Relaxed structures: Au5Zn8 with Pt on 2 of 10 Au sites and Sn on 2 of 16 Zn sites

The cell and atoms relaxed within their starting symmetry. The learned potential PET-MAD chose the sites of any additives.

The crystal (Au8Pt2Sn2Zn14), relaxed in r2SCAN:
{"group": "Cm", "cell": {"a": 9.158, "b": 13.383, "c": 8.258, "beta": 123.53}, "sites": [["Au", "2a", 0.0346, 0, 0.6625], ["Au", "2a", 0.3524, 0, 0.0547], ["Au", "4b", 0.1503, 0.1974, 0.2892], ["Au", "4b", 0.2855, 0.2936, 0.9666], ["Au", "4b", 0.2977, 0.3346, 0.6112], ["Pt", "2a", 0.2132, 0.5, 0.0947], ["Pt", "2a", 0.4194, 0, 0.454], ["Sn", "2a", 0.0721, 0, 0.3248], ["Sn", "2a", 0.2512, 0.5, 0.7907], ["Zn", "2a", 0.1682, 0.5, 0.3781], ["Zn", "2a", 0.3882, 0, 0.7544], ["Zn", "4b", 0.0162, 0.3387, 0.9931], ["Zn", "4b", 0.0975, 0.1323, 0.957], ["Zn", "4b", 0.1827, 0.1677, 0.6705], ["Zn", "4b", 0.3589, 0.3502, 0.3337], ["Zn", "4b", 0.4389, 0.1626, 0.285], ["Zn", "4b", 0.4728, 0.1686, 0.6366]]}
